Relaxed surfaces of LiI (P63mc)

Miller indices refer to the conventional cell with roughly a = 4.5 Å, c = 7.3 Å. A slab's termination, or an adsorbate's site, needn't be the most stable one. Unless it was free, the lattice is the bulk crystal's, which may come from another functional.

A (10-10) slab (8 I and 8 Li atoms), relaxed in r2SCAN:
16
Lattice="4.5448 0 0 0 7.3743 0 0 0 27.3998" pbc="T T F"
I 2.272 2.831 7
Li 2.272 0.292 7.687
Li 0 3.585 8.315
I 0 6.427 8.502
I 0 2.741 11.028
Li 0 7.339 11.145
Li 2.272 3.644 12.341
I 2.272 6.426 12.426
I 2.272 2.739 14.974
Li 2.272 7.331 15.059
Li 0 3.652 16.255
I 0 6.428 16.371
I 0 2.739 18.898
Li 0 7.272 19.085
Li 2.272 3.979 19.713
I 2.272 6.518 20.4

A (11-20) slab (14 I and 14 Li atoms), relaxed in r2SCAN:
28
Lattice="7.3743 0 0 0 7.8719 0 0 0 27.9145" pbc="T T F"
I 6.495 2.52 7.036
I 2.807 5.352 7.036
Li 3.916 2.979 7.581
Li 0.229 4.893 7.581
Li 7.317 1.31 9.338
Li 3.63 6.562 9.338
I 2.744 1.335 9.425
I 6.431 6.537 9.425
Li 3.648 2.628 11.707
I 6.432 2.615 11.664
Li 7.335 5.244 11.707
I 2.745 5.257 11.664
I 2.732 1.307 13.957
Li 7.325 1.321 13.957
Li 3.637 6.551 13.957
I 6.419 6.565 13.957
Li 3.648 2.628 16.208
Li 7.335 5.244 16.208
I 6.432 2.615 16.25
I 2.745 5.257 16.25
I 2.744 1.335 18.49
I 6.431 6.537 18.49
Li 7.317 1.31 18.576
Li 3.63 6.562 18.576
Li 3.916 2.979 20.334
Li 0.229 4.893 20.334
I 6.495 2.52 20.879
I 2.807 5.352 20.879

A (21-30) slab (14 I and 14 Li atoms), relaxed in r2SCAN:
28
Lattice="7.3743 0 0 0 12.0245 0 0 0 23.7017" pbc="T T F"
I 2.804 9.498 7.03
I 6.482 6.726 7.594
Li 0.234 9.15 7.643
Li 3.904 7.284 8.037
I 2.78 1.782 8.459
Li 3.557 11.244 9.008
Li 0.228 1.548 9.139
I 6.394 11.127 9.111
Li 7.293 6.001 10.095
I 2.722 6.009 10.152
Li 3.609 3.369 10.489
I 6.398 3.43 10.683
I 2.711 10.336 11.561
Li 7.296 10.27 11.603
I 6.398 7.701 12.141
Li 3.609 7.767 12.099
I 2.711 2.582 13.019
Li 7.296 2.643 13.212
Li 3.606 0.011 13.606
I 6.409 0.003 13.55
Li 3.915 4.464 14.562
I 2.707 6.91 14.591
Li 7.244 6.793 14.694
I 6.467 4.23 15.242
Li 0.216 10.753 15.664
Li 3.921 8.887 16.059
I 2.795 11.311 16.108
I 6.491 8.539 16.671

A (20-21) slab (14 I and 14 Li atoms), relaxed in r2SCAN with the first 10 atoms held:
28
Lattice="4.5448 0 0 2.2724 15.2647 0 0 0 27.9069" pbc="T T F"
I 4.545 1.339 11.66
I 4.545 12.703 11.977
Li 4.545 5.777 12.844
Li 2.272 1.876 13.161
I 4.545 8.464 13.561
I 2.272 4.563 13.878
Li 4.545 12.901 14.746
Li 2.272 9.001 15.063
I 2.272 0.324 15.463
I 2.272 11.688 15.78
Li 4.545 15.15 7.74
I 2.272 2.555 7.766
I 2.272 13.776 8.134
Li 4.545 2.805 9.207
Li 2.272 6.907 9.558
I 2.272 9.526 9.708
I 4.545 5.531 10.125
Li 2.272 13.87 10.827
Li 4.545 10.038 11.101
Li 2.272 4.754 16.609
Li 4.545 0.926 16.715
I 2.272 7.457 17.447
I 4.545 3.47 17.796
Li 4.545 8.698 18.339
Li 2.272 12.073 18.568
Li 2.272 1.186 18.81
I 2.272 14.924 19.202
I 4.545 10.987 19.647
